Relaxed structures from a DFT study of these cases:
- the reaction benzotriazole → C6H4N3* + H* (by N-H scission, with the H going to the surface's N) on bare TiN(100)
- the reaction benzotriazole → C6H5N3* (with its ring open) on bare TiN(100)
- benzotriazole adsorbed on bare TiN(100)

They can include metastable forms and reference structures, such as a clean host or a free molecule. Learned potentials proposed many of the starting structures, and made any amorphous part.

A slab (C6H5N55Ti52), relaxed in r2SCAN+rVV10 with the first 52 atoms held:
118
Lattice="10.77 0 0 0 10.77 0 0 0 27.5" pbc="T T F"
N 0 0 6
Ti 2.071 0.414 6
N 4.142 0.828 6
Ti 6.214 1.243 6
N 8.285 1.657 6
Ti 10.356 2.071 6
N 1.657 2.485 6
Ti 3.728 2.9 6
N 5.799 3.314 6
Ti 7.87 3.728 6
N 9.942 4.142 6
Ti 1.243 4.557 6
N 3.314 4.971 6
Ti 5.385 5.385 6
N 7.456 5.799 6
Ti 9.527 6.214 6
N 0.828 6.628 6
Ti 2.9 7.042 6
N 4.971 7.456 6
Ti 7.042 7.87 6
N 9.113 8.285 6
Ti 0.414 8.699 6
N 2.485 9.113 6
Ti 4.557 9.527 6
N 6.628 9.942 6
Ti 8.699 10.356 6
Ti 0 0 8.112
N 2.071 0.414 8.112
Ti 4.142 0.828 8.112
N 6.214 1.243 8.112
Ti 8.285 1.657 8.112
N 10.356 2.071 8.112
Ti 1.657 2.485 8.112
N 3.728 2.9 8.112
Ti 5.799 3.314 8.112
N 7.87 3.728 8.112
Ti 9.942 4.142 8.112
N 1.243 4.557 8.112
Ti 3.314 4.971 8.112
N 5.385 5.385 8.112
Ti 7.456 5.799 8.112
N 9.527 6.214 8.112
Ti 0.828 6.628 8.112
N 2.9 7.042 8.112
Ti 4.971 7.456 8.112
N 7.042 7.87 8.112
Ti 9.113 8.285 8.112
N 0.414 8.699 8.112
Ti 2.485 9.113 8.112
N 4.557 9.527 8.112
Ti 6.628 9.942 8.112
N 8.699 10.356 8.112
Ti 2.07 0.413 10.227
N 4.144 0.83 10.24
Ti 6.216 1.252 10.222
N 8.285 1.657 10.244
Ti 10.354 2.064 10.223
N 1.656 2.485 10.24
Ti 3.729 2.901 10.227
N 5.8 3.318 10.247
Ti 7.866 3.748 10.238
N 9.94 4.143 10.243
Ti 1.239 4.556 10.229
N 3.317 4.973 10.242
Ti 5.404 5.388 10.238
Ti 9.506 6.227 10.225
N 0.825 6.628 10.242
Ti 2.9 7.042 10.216
N 4.974 7.456 10.242
Ti 7.062 7.856 10.226
Ti 0.395 8.696 10.235
N 2.482 9.111 10.242
Ti 4.559 9.528 10.228
N 6.63 9.942 10.243
Ti 8.703 10.335 10.235
N 10.769 10.766 10.246
N 7.456 5.8 10.254
N 9.112 8.283 10.255
Ti 4.144 0.826 12.235
Ti 8.285 1.657 12.237
Ti 1.656 2.486 12.236
Ti 5.802 3.319 12.243
Ti 9.945 4.133 12.232
Ti 3.311 4.973 12.236
Ti 0.834 6.63 12.232
Ti 4.962 7.458 12.23
Ti 2.487 9.112 12.236
Ti 6.629 9.949 12.233
Ti 10.766 10.763 12.242
N 9.56 6.196 12.281
N 7.012 7.896 12.279
N 2.072 0.414 12.392
N 6.211 1.247 12.389
N 10.358 2.067 12.391
N 3.728 2.9 12.393
N 7.877 3.717 12.407
N 1.245 4.554 12.395
N 5.374 5.387 12.407
Ti 7.467 5.814 12.379
N 2.9 7.042 12.386
Ti 9.103 8.269 12.375
N 0.424 8.698 12.4
N 4.555 9.53 12.395
N 8.693 10.364 12.403
N 7.909 6.491 14.396
N 8.653 7.613 14.423
H 10.037 9.777 15.63
N 7.635 6.157 15.693
C 8.843 7.982 15.722
H 7.077 5.342 15.874
C 9.535 9.062 16.271
C 8.189 7.05 16.558
C 9.55 9.174 17.656
C 8.204 7.161 17.942
H 10.079 10 18.116
C 8.899 8.245 18.474
H 7.701 6.444 18.579
H 8.936 8.37 19.549

A slab (C6H5N55Ti52), relaxed in r2SCAN+rVV10 with the first 52 atoms held:
118
Lattice="10.77 0 0 0 10.77 0 0 0 27.5" pbc="T T F"
N 0 0 6
Ti 2.071 0.414 6
N 4.142 0.828 6
Ti 6.214 1.243 6
N 8.285 1.657 6
Ti 10.356 2.071 6
N 1.657 2.485 6
Ti 3.728 2.9 6
N 5.799 3.314 6
Ti 7.87 3.728 6
N 9.942 4.142 6
Ti 1.243 4.557 6
N 3.314 4.971 6
Ti 5.385 5.385 6
N 7.456 5.799 6
Ti 9.527 6.214 6
N 0.828 6.628 6
Ti 2.9 7.042 6
N 4.971 7.456 6
Ti 7.042 7.87 6
N 9.113 8.285 6
Ti 0.414 8.699 6
N 2.485 9.113 6
Ti 4.557 9.527 6
N 6.628 9.942 6
Ti 8.699 10.356 6
Ti 0 0 8.112
N 2.071 0.414 8.112
Ti 4.142 0.828 8.112
N 6.214 1.243 8.112
Ti 8.285 1.657 8.112
N 10.356 2.071 8.112
Ti 1.657 2.485 8.112
N 3.728 2.9 8.112
Ti 5.799 3.314 8.112
N 7.87 3.728 8.112
Ti 9.942 4.142 8.112
N 1.243 4.557 8.112
Ti 3.314 4.971 8.112
N 5.385 5.385 8.112
Ti 7.456 5.799 8.112
N 9.527 6.214 8.112
Ti 0.828 6.628 8.112
N 2.9 7.042 8.112
Ti 4.971 7.456 8.112
N 7.042 7.87 8.112
Ti 9.113 8.285 8.112
N 0.414 8.699 8.112
Ti 2.485 9.113 8.112
N 4.557 9.527 8.112
Ti 6.628 9.942 8.112
N 8.699 10.356 8.112
Ti 2.079 0.412 10.223
N 4.146 0.827 10.246
Ti 6.217 1.225 10.235
N 8.285 1.654 10.242
Ti 10.357 2.069 10.229
N 1.658 2.484 10.24
Ti 3.73 2.899 10.227
N 5.801 3.311 10.242
Ti 7.87 3.729 10.215
N 9.94 4.146 10.242
Ti 1.241 4.557 10.227
N 3.313 4.972 10.24
Ti 5.384 5.388 10.229
N 7.456 5.803 10.242
Ti 9.525 6.233 10.238
N 0.824 6.629 10.247
Ti 2.891 7.044 10.222
N 4.971 7.458 10.243
Ti 7.057 7.891 10.225
Ti 0.394 8.695 10.238
N 2.485 9.113 10.244
Ti 4.577 9.531 10.235
Ti 8.685 10.335 10.225
N -0.001 10.768 10.243
N 9.112 8.285 10.255
N 6.629 9.941 10.254
Ti 0.009 0.003 12.232
Ti 4.148 0.825 12.242
Ti 8.283 1.663 12.231
Ti 1.656 2.485 12.235
Ti 5.801 3.315 12.236
Ti 9.939 4.14 12.236
Ti 3.315 4.973 12.235
Ti 7.455 5.79 12.23
Ti 0.823 6.631 12.243
Ti 4.964 7.457 12.233
Ti 2.486 9.114 12.236
N 7.017 7.841 12.279
N 8.717 10.389 12.281
N 2.076 0.417 12.391
N 6.215 1.252 12.4
N 10.359 2.073 12.396
N 3.729 2.9 12.392
N 7.87 3.728 12.386
N 1.243 4.556 12.393
N 5.382 5.383 12.395
N 9.526 6.203 12.406
N 2.895 7.04 12.389
Ti 9.097 8.296 12.38
N 0.425 8.706 12.407
N 4.548 9.522 12.402
Ti 6.642 9.933 12.373
N 8.419 8.742 14.399
N 7.298 9.488 14.42
H 5.14 0.123 15.611
N 8.751 8.477 15.698
C 6.93 9.694 15.717
H 9.572 7.93 15.886
C 5.853 10.396 16.257
C 7.861 9.046 16.558
C 5.743 10.428 17.643
C 7.752 9.077 17.943
H 4.919 0.195 18.097
C 6.671 9.783 18.468
H 8.468 8.58 18.585
H 6.547 9.833 19.542

A slab (C6H5N55Ti52), relaxed in r2SCAN+rVV10 with the first 52 atoms held:
118
Lattice="10.77 0 0 0 10.77 0 0 0 27.5" pbc="T T F"
N 0 0 6
Ti 2.071 0.414 6
N 4.142 0.828 6
Ti 6.214 1.243 6
N 8.285 1.657 6
Ti 10.356 2.071 6
N 1.657 2.485 6
Ti 3.728 2.9 6
N 5.799 3.314 6
Ti 7.87 3.728 6
N 9.942 4.142 6
Ti 1.243 4.557 6
N 3.314 4.971 6
Ti 5.385 5.385 6
N 7.456 5.799 6
Ti 9.527 6.214 6
N 0.828 6.628 6
Ti 2.9 7.042 6
N 4.971 7.456 6
Ti 7.042 7.87 6
N 9.113 8.285 6
Ti 0.414 8.699 6
N 2.485 9.113 6
Ti 4.557 9.527 6
N 6.628 9.942 6
Ti 8.699 10.356 6
Ti 0 0 8.112
N 2.071 0.414 8.112
Ti 4.142 0.828 8.112
N 6.214 1.243 8.112
Ti 8.285 1.657 8.112
N 10.356 2.071 8.112
Ti 1.657 2.485 8.112
N 3.728 2.9 8.112
Ti 5.799 3.314 8.112
N 7.87 3.728 8.112
Ti 9.942 4.142 8.112
N 1.243 4.557 8.112
Ti 3.314 4.971 8.112
N 5.385 5.385 8.112
Ti 7.456 5.799 8.112
N 9.527 6.214 8.112
Ti 0.828 6.628 8.112
N 2.9 7.042 8.112
Ti 4.971 7.456 8.112
N 7.042 7.87 8.112
Ti 9.113 8.285 8.112
N 0.414 8.699 8.112
Ti 2.485 9.113 8.112
N 4.557 9.527 8.112
Ti 6.628 9.942 8.112
N 8.699 10.356 8.112
N 10.768 0 10.242
Ti 2.069 0.414 10.227
N 4.146 0.831 10.242
Ti 6.231 1.246 10.237
Ti 10.334 2.085 10.225
N 1.655 2.486 10.241
Ti 3.73 2.901 10.216
N 5.803 3.315 10.242
Ti 7.89 3.714 10.226
Ti 1.224 4.554 10.236
N 3.309 4.969 10.242
Ti 5.387 5.386 10.229
N 7.457 5.799 10.243
Ti 9.53 6.194 10.235
N 0.827 6.624 10.246
Ti 2.899 7.04 10.228
N 4.972 7.457 10.24
Ti 7.044 7.879 10.223
N 9.112 8.285 10.244
Ti 0.412 8.691 10.222
N 2.484 9.112 10.24
Ti 4.557 9.529 10.227
N 6.629 9.946 10.247
Ti 8.693 10.376 10.239
N 8.286 1.657 10.254
N 9.941 4.141 10.255
Ti 4.14 0.831 12.235
Ti 1.662 2.487 12.231
Ti 5.79 3.315 12.232
Ti 3.314 4.97 12.237
Ti 7.455 5.806 12.234
Ti 0.824 6.623 12.242
Ti 4.972 7.455 12.236
Ti 9.112 8.283 12.236
Ti 2.485 9.114 12.235
Ti 6.63 9.948 12.243
Ti 0.003 10.759 12.229
N 10.394 2.05 12.268
N 7.844 3.75 12.292
N 2.072 0.412 12.394
N 6.199 1.244 12.4
Ti 8.29 1.677 12.376
N 3.727 2.9 12.384
Ti 9.928 4.134 12.373
N 1.25 4.555 12.401
N 5.382 5.388 12.395
N 9.52 6.223 12.402
N 2.899 7.042 12.393
N 7.039 7.876 12.39
N 0.416 8.695 12.39
N 4.555 9.528 12.392
N 8.705 10.35 12.414
N 8.796 2.315 14.394
N 9.558 3.426 14.421
N 8.863 1.751 15.639
H 0.54 5.341 15.571
C 10.103 3.555 15.666
H 8.385 0.882 15.8
C 0.197 4.518 16.186
C 9.666 2.476 16.465
C 0.598 4.368 17.509
C 10.062 2.327 17.788
H 1.271 5.097 17.945
C 0.156 3.298 18.293
H 9.725 1.498 18.396
H 0.493 3.219 19.319

A slab (C6H5N55Ti52), relaxed in r2SCAN+rVV10 with the first 52 atoms held:
118
Lattice="10.77 0 0 0 10.77 0 0 0 27.5" pbc="T T F"
N 0 0 6
Ti 2.071 0.414 6
N 4.142 0.828 6
Ti 6.214 1.243 6
N 8.285 1.657 6
Ti 10.356 2.071 6
N 1.657 2.485 6
Ti 3.728 2.9 6
N 5.799 3.314 6
Ti 7.87 3.728 6
N 9.942 4.142 6
Ti 1.243 4.557 6
N 3.314 4.971 6
Ti 5.385 5.385 6
N 7.456 5.799 6
Ti 9.527 6.214 6
N 0.828 6.628 6
Ti 2.9 7.042 6
N 4.971 7.456 6
Ti 7.042 7.87 6
N 9.113 8.285 6
Ti 0.414 8.699 6
N 2.485 9.113 6
Ti 4.557 9.527 6
N 6.628 9.942 6
Ti 8.699 10.356 6
Ti 0 0 8.112
N 2.071 0.414 8.112
Ti 4.142 0.828 8.112
N 6.214 1.243 8.112
Ti 8.285 1.657 8.112
N 10.356 2.071 8.112
Ti 1.657 2.485 8.112
N 3.728 2.9 8.112
Ti 5.799 3.314 8.112
N 7.87 3.728 8.112
Ti 9.942 4.142 8.112
N 1.243 4.557 8.112
Ti 3.314 4.971 8.112
N 5.385 5.385 8.112
Ti 7.456 5.799 8.112
N 9.527 6.214 8.112
Ti 0.828 6.628 8.112
N 2.9 7.042 8.112
Ti 4.971 7.456 8.112
N 7.042 7.87 8.112
Ti 9.113 8.285 8.112
N 0.414 8.699 8.112
Ti 2.485 9.113 8.112
N 4.557 9.527 8.112
Ti 6.628 9.942 8.112
N 8.699 10.356 8.112
Ti 2.074 0.411 10.227
N 4.144 0.824 10.24
Ti 6.213 1.239 10.222
N 8.282 1.658 10.245
Ti 10.353 2.071 10.229
N 1.655 2.485 10.241
Ti 3.726 2.902 10.227
N 5.797 3.316 10.242
Ti 7.867 3.739 10.232
N 9.937 4.142 10.247
Ti 1.236 4.558 10.226
N 3.315 4.972 10.245
Ti 5.398 5.403 10.228
Ti 9.504 6.209 10.245
N 0.827 6.627 10.245
Ti 2.919 7.044 10.235
Ti 7.03 7.854 10.217
N 9.115 8.283 10.238
Ti 0.423 8.696 10.22
N 2.492 9.111 10.245
Ti 4.571 9.51 10.243
N 6.627 9.942 10.244
Ti 8.69 10.352 10.233
N -0.001 10.767 10.242
N 7.455 5.799 10.252
N 4.974 7.455 10.265
Ti 4.141 0.829 12.231
Ti 8.281 1.65 12.245
Ti 1.657 2.484 12.237
Ti 5.791 3.299 12.234
Ti 9.936 4.138 12.244
Ti 3.31 4.97 12.238
Ti 0.834 6.628 12.237
N 7.078 7.908 12.211
Ti 9.116 8.299 12.23
Ti 2.491 9.106 12.241
Ti -0.001 10.768 12.238
N 5.365 5.364 12.333
Ti 6.623 9.957 12.279
N 2.07 0.412 12.392
N 6.207 1.245 12.375
N 10.355 2.069 12.393
N 3.722 2.895 12.391
N 7.866 3.712 12.395
N 1.237 4.553 12.391
Ti 7.423 5.768 12.368
N 9.528 6.215 12.419
N 2.895 7.034 12.402
Ti 4.992 7.448 12.375
N 0.418 8.699 12.387
N 4.551 9.524 12.379
N 8.704 10.355 12.377
N 6.958 6.402 14.396
N 5.981 7.359 14.438
H 8.927 6.474 14.867
H 4.987 10.006 14.88
C 6.53 8.49 14.972
N 8.042 6.889 15.132
C 6.028 9.798 15.086
C 7.876 8.233 15.34
C 6.893 0.022 15.57
H 6.517 1.033 15.674
C 8.731 9.219 15.807
C 8.212 10.517 15.912
H 9.755 8.997 16.079
H 8.85 0.547 16.268

A slab (C6H5N55Ti52), relaxed in r2SCAN+rVV10 with the first 52 atoms held:
118
Lattice="10.77 0 0 0 10.77 0 0 0 27.5" pbc="T T F"
N 0 0 6
Ti 2.071 0.414 6
N 4.142 0.828 6
Ti 6.214 1.243 6
N 8.285 1.657 6
Ti 10.356 2.071 6
N 1.657 2.485 6
Ti 3.728 2.9 6
N 5.799 3.314 6
Ti 7.87 3.728 6
N 9.942 4.142 6
Ti 1.243 4.557 6
N 3.314 4.971 6
Ti 5.385 5.385 6
N 7.456 5.799 6
Ti 9.527 6.214 6
N 0.828 6.628 6
Ti 2.9 7.042 6
N 4.971 7.456 6
Ti 7.042 7.87 6
N 9.113 8.285 6
Ti 0.414 8.699 6
N 2.485 9.113 6
Ti 4.557 9.527 6
N 6.628 9.942 6
Ti 8.699 10.356 6
Ti 0 0 8.112
N 2.071 0.414 8.112
Ti 4.142 0.828 8.112
N 6.214 1.243 8.112
Ti 8.285 1.657 8.112
N 10.356 2.071 8.112
Ti 1.657 2.485 8.112
N 3.728 2.9 8.112
Ti 5.799 3.314 8.112
N 7.87 3.728 8.112
Ti 9.942 4.142 8.112
N 1.243 4.557 8.112
Ti 3.314 4.971 8.112
N 5.385 5.385 8.112
Ti 7.456 5.799 8.112
N 9.527 6.214 8.112
Ti 0.828 6.628 8.112
N 2.9 7.042 8.112
Ti 4.971 7.456 8.112
N 7.042 7.87 8.112
Ti 9.113 8.285 8.112
N 0.414 8.699 8.112
Ti 2.485 9.113 8.112
N 4.557 9.527 8.112
Ti 6.628 9.942 8.112
N 8.699 10.356 8.112
N 0.001 0 10.245
Ti 2.07 0.407 10.224
N 4.141 0.828 10.24
Ti 6.214 1.245 10.228
N 8.286 1.661 10.247
Ti 10.353 2.091 10.237
N 1.656 2.486 10.243
Ti 3.726 2.899 10.229
N 5.804 3.316 10.242
Ti 7.891 3.73 10.239
Ti 1.223 4.57 10.226
N 3.311 4.97 10.242
Ti 5.385 5.385 10.216
N 7.459 5.799 10.241
Ti 9.548 6.198 10.224
Ti 2.882 7.038 10.235
N 4.967 7.454 10.241
Ti 7.045 7.872 10.228
N 9.115 8.285 10.242
Ti 0.418 8.679 10.235
N 2.485 9.109 10.246
Ti 4.556 9.526 10.227
N 6.629 9.943 10.24
Ti 8.701 10.366 10.221
N 9.942 4.143 10.254
N 0.828 6.627 10.254
Ti 0.001 -0.001 12.237
Ti 4.142 0.829 12.236
Ti 8.289 1.662 12.243
Ti 1.661 2.475 12.233
Ti 5.798 3.316 12.236
Ti 3.321 4.971 12.232
Ti 7.447 5.801 12.229
Ti 4.971 7.455 12.235
Ti 9.114 8.291 12.232
Ti 2.483 9.107 12.242
Ti 6.63 9.94 12.235
N 1.273 4.54 12.292
N 9.494 6.241 12.269
N 2.075 0.41 12.392
N 6.214 1.243 12.393
N 10.363 2.058 12.404
N 3.731 2.897 12.395
N 7.863 3.731 12.412
Ti 9.958 4.155 12.378
N 5.386 5.385 12.387
Ti 0.824 6.613 12.372
N 2.91 7.04 12.4
N 7.04 7.873 12.394
N 0.41 8.705 12.402
N 4.558 9.527 12.391
N 8.697 10.36 12.388
N 10.356 4.869 14.398
N 0.32 5.999 14.419
N 9.827 4.71 15.649
H 1.442 8.341 15.563
C 0.253 6.544 15.668
H 9.232 3.92 15.825
C 0.823 7.706 16.186
C 10.208 5.722 16.477
C 0.559 8.01 17.516
C 9.947 6.022 17.808
H 0.985 8.906 17.95
C 10.525 7.186 18.311
H 9.323 5.388 18.425
H 10.346 7.459 19.343

A slab (C6H5N55Ti52), relaxed in r2SCAN+rVV10 with the first 52 atoms held:
118
Lattice="10.77 0 0 0 10.77 0 0 0 27.5" pbc="T T F"
N 0 0 6
Ti 2.071 0.414 6
N 4.142 0.828 6
Ti 6.214 1.243 6
N 8.285 1.657 6
Ti 10.356 2.071 6
N 1.657 2.485 6
Ti 3.728 2.9 6
N 5.799 3.314 6
Ti 7.87 3.728 6
N 9.942 4.142 6
Ti 1.243 4.557 6
N 3.314 4.971 6
Ti 5.385 5.385 6
N 7.456 5.799 6
Ti 9.527 6.214 6
N 0.828 6.628 6
Ti 2.9 7.042 6
N 4.971 7.456 6
Ti 7.042 7.87 6
N 9.113 8.285 6
Ti 0.414 8.699 6
N 2.485 9.113 6
Ti 4.557 9.527 6
N 6.628 9.942 6
Ti 8.699 10.356 6
Ti 0 0 8.112
N 2.071 0.414 8.112
Ti 4.142 0.828 8.112
N 6.214 1.243 8.112
Ti 8.285 1.657 8.112
N 10.356 2.071 8.112
Ti 1.657 2.485 8.112
N 3.728 2.9 8.112
Ti 5.799 3.314 8.112
N 7.87 3.728 8.112
Ti 9.942 4.142 8.112
N 1.243 4.557 8.112
Ti 3.314 4.971 8.112
N 5.385 5.385 8.112
Ti 7.456 5.799 8.112
N 9.527 6.214 8.112
Ti 0.828 6.628 8.112
N 2.9 7.042 8.112
Ti 4.971 7.456 8.112
N 7.042 7.87 8.112
Ti 9.113 8.285 8.112
N 0.414 8.699 8.112
Ti 2.485 9.113 8.112
N 4.557 9.527 8.112
Ti 6.628 9.942 8.112
N 8.699 10.356 8.112
Ti 2.07 0.412 10.228
N 4.143 0.83 10.241
Ti 6.215 1.251 10.224
N 8.284 1.658 10.244
Ti 10.353 2.062 10.222
N 1.656 2.484 10.24
Ti 3.729 2.901 10.228
N 5.8 3.318 10.247
Ti 7.864 3.749 10.24
N 9.939 4.142 10.241
Ti 1.241 4.556 10.227
N 3.317 4.973 10.242
Ti 5.401 5.388 10.237
Ti 9.505 6.226 10.222
N 0.827 6.628 10.241
Ti 2.903 7.044 10.216
N 4.975 7.458 10.242
Ti 7.06 7.858 10.227
Ti 0.395 8.696 10.236
N 2.481 9.111 10.243
Ti 4.559 9.529 10.228
N 6.629 9.942 10.243
Ti 8.701 10.337 10.235
N 10.768 10.766 10.245
N 7.457 5.8 10.253
N 9.112 8.283 10.256
Ti 4.143 0.827 12.236
Ti 8.285 1.656 12.237
Ti 1.657 2.485 12.235
Ti 5.799 3.32 12.244
Ti 9.947 4.133 12.227
Ti 3.31 4.974 12.236
Ti 0.832 6.631 12.231
Ti 4.961 7.459 12.233
Ti 2.486 9.111 12.237
Ti 6.625 9.949 12.235
Ti 10.765 10.764 12.241
N 9.57 6.188 12.257
N 7.017 7.891 12.305
N 2.07 0.414 12.393
N 6.21 1.248 12.391
N 10.358 2.067 12.389
N 3.727 2.9 12.392
N 7.877 3.726 12.42
N 1.243 4.554 12.393
N 5.369 5.387 12.397
Ti 7.455 5.822 12.37
N 2.898 7.043 12.383
Ti 9.097 8.28 12.37
N 0.419 8.696 12.398
N 4.552 9.531 12.394
N 8.691 10.365 12.402
N 8.024 6.42 14.389
N 8.802 7.523 14.422
H 0.06 9.234 15.435
N 8.333 5.677 15.498
C 9.61 7.456 15.521
H 7.936 4.757 15.579
C 10.605 8.323 15.975
C 9.332 6.259 16.218
C 0.525 7.958 17.126
C 10.014 5.898 17.372
H 1.307 8.606 17.502
C 0.237 6.773 17.811
H 9.797 4.979 17.901
H 0.8 6.527 18.702

A slab (C6H5N55Ti52), relaxed in r2SCAN+rVV10 with the first 52 atoms held:
118
Lattice="10.77 0 0 0 10.77 0 0 0 27.5" pbc="T T F"
N 0 0 6
Ti 2.071 0.414 6
N 4.142 0.828 6
Ti 6.214 1.243 6
N 8.285 1.657 6
Ti 10.356 2.071 6
N 1.657 2.485 6
Ti 3.728 2.9 6
N 5.799 3.314 6
Ti 7.87 3.728 6
N 9.942 4.142 6
Ti 1.243 4.557 6
N 3.314 4.971 6
Ti 5.385 5.385 6
N 7.456 5.799 6
Ti 9.527 6.214 6
N 0.828 6.628 6
Ti 2.9 7.042 6
N 4.971 7.456 6
Ti 7.042 7.87 6
N 9.113 8.285 6
Ti 0.414 8.699 6
N 2.485 9.113 6
Ti 4.557 9.527 6
N 6.628 9.942 6
Ti 8.699 10.356 6
Ti 0 0 8.112
N 2.071 0.414 8.112
Ti 4.142 0.828 8.112
N 6.214 1.243 8.112
Ti 8.285 1.657 8.112
N 10.356 2.071 8.112
Ti 1.657 2.485 8.112
N 3.728 2.9 8.112
Ti 5.799 3.314 8.112
N 7.87 3.728 8.112
Ti 9.942 4.142 8.112
N 1.243 4.557 8.112
Ti 3.314 4.971 8.112
N 5.385 5.385 8.112
Ti 7.456 5.799 8.112
N 9.527 6.214 8.112
Ti 0.828 6.628 8.112
N 2.9 7.042 8.112
Ti 4.971 7.456 8.112
N 7.042 7.87 8.112
Ti 9.113 8.285 8.112
N 0.414 8.699 8.112
Ti 2.485 9.113 8.112
N 4.557 9.527 8.112
Ti 6.628 9.942 8.112
N 8.699 10.356 8.112
Ti 2.069 0.411 10.22
N 4.143 0.828 10.238
Ti 6.218 1.255 10.228
N 8.283 1.66 10.243
Ti 10.347 2.063 10.224
N 1.659 2.483 10.239
Ti 3.738 2.901 10.233
N 5.802 3.319 10.245
Ti 7.869 3.745 10.222
N 9.941 4.139 10.24
Ti 1.238 4.553 10.231
N 3.317 4.972 10.239
Ti 5.407 5.386 10.237
N 7.46 5.798 10.25
Ti 9.51 6.217 10.212
N 0.828 6.627 10.236
Ti 2.901 7.045 10.209
N 4.972 7.458 10.238
Ti 7.058 7.856 10.23
Ti 0.397 8.694 10.231
N 2.481 9.111 10.237
Ti 4.556 9.529 10.216
N 6.628 9.94 10.239
Ti 8.699 10.348 10.237
N 10.768 10.765 10.242
N 9.112 8.284 10.257
Ti 4.141 0.811 12.233
Ti 8.295 1.569 12.236
Ti 1.676 2.472 12.236
Ti 5.715 3.303 12.243
Ti 10.04 4.151 12.229
Ti 3.297 4.984 12.236
N 9.575 6.179 12.234
Ti 0.837 6.645 12.231
Ti 4.944 7.464 12.231
Ti 2.482 9.111 12.232
Ti 6.616 9.924 12.233
Ti 0.011 10.762 12.239
Ti 7.42 5.922 12.328
N 7.012 7.895 12.34
N 2.071 0.409 12.39
N 6.209 1.245 12.389
N 10.358 2.066 12.387
N 3.725 2.897 12.402
N 1.249 4.557 12.399
N 5.38 5.391 12.397
N 2.898 7.048 12.378
Ti 9.109 8.307 12.359
N 0.419 8.696 12.387
N 4.546 9.53 12.386
N 8.696 10.354 12.414
N 7.871 3.712 12.573
H 7.956 3.845 13.596
N 8.155 6.34 14.394
N 8.899 7.467 14.461
N 8.628 5.359 15.137
C 9.925 7.181 15.302
H 0.405 8.955 15.376
C 9.75 5.845 15.737
C 0.266 7.933 15.709
C 1.171 7.313 16.548
C 10.667 5.236 16.603
H 10.522 4.218 16.944
H 2.047 7.857 16.881
C 0.989 5.985 16.991
H 1.728 5.549 17.653
